Relaxed crystal structures

GdFeCo2B2 (Cmmm), relaxed in r2SCAN:
{"group": "Cmmm", "cell": {"a": 5.128, "b": 8.758, "c": 2.983}, "sites": [["Gd", "2a", 0, 0, 0], ["Fe", "2c", 0.5, 0, 0.5], ["Co", "4f", 0.25, 0.25, 0.5], ["B", "4i", 0, 0.3318, 0]]}

Gd3Co7Ni2B6 (Cmmm), relaxed in r2SCAN:
{"group": "Cmmm", "cell": {"a": 8.748, "b": 15.083, "c": 2.978}, "sites": [["Gd", "2a", 0, 0, 0], ["Gd", "4i", 0, 0.3352, 0], ["Ni", "4f", 0.25, 0.25, 0.5], ["Co", "2c", 0.5, 0, 0.5], ["Co", "4j", 0, 0.1682, 0.5], ["Co", "8q", 0.2498, 0.0839, 0.5], ["B", "4g", 0.3335, 0, 0], ["B", "8p", 0.1655, 0.166, 0]]}

GdCo2RhB2 (Cmmm), relaxed in r2SCAN:
{"group": "Cmmm", "cell": {"a": 5.111, "b": 9.128, "c": 2.994}, "sites": [["Gd", "2a", 0, 0, 0], ["Rh", "2c", 0.5, 0, 0.5], ["Co", "4f", 0.25, 0.25, 0.5], ["B", "4i", 0, 0.3206, 0]]}
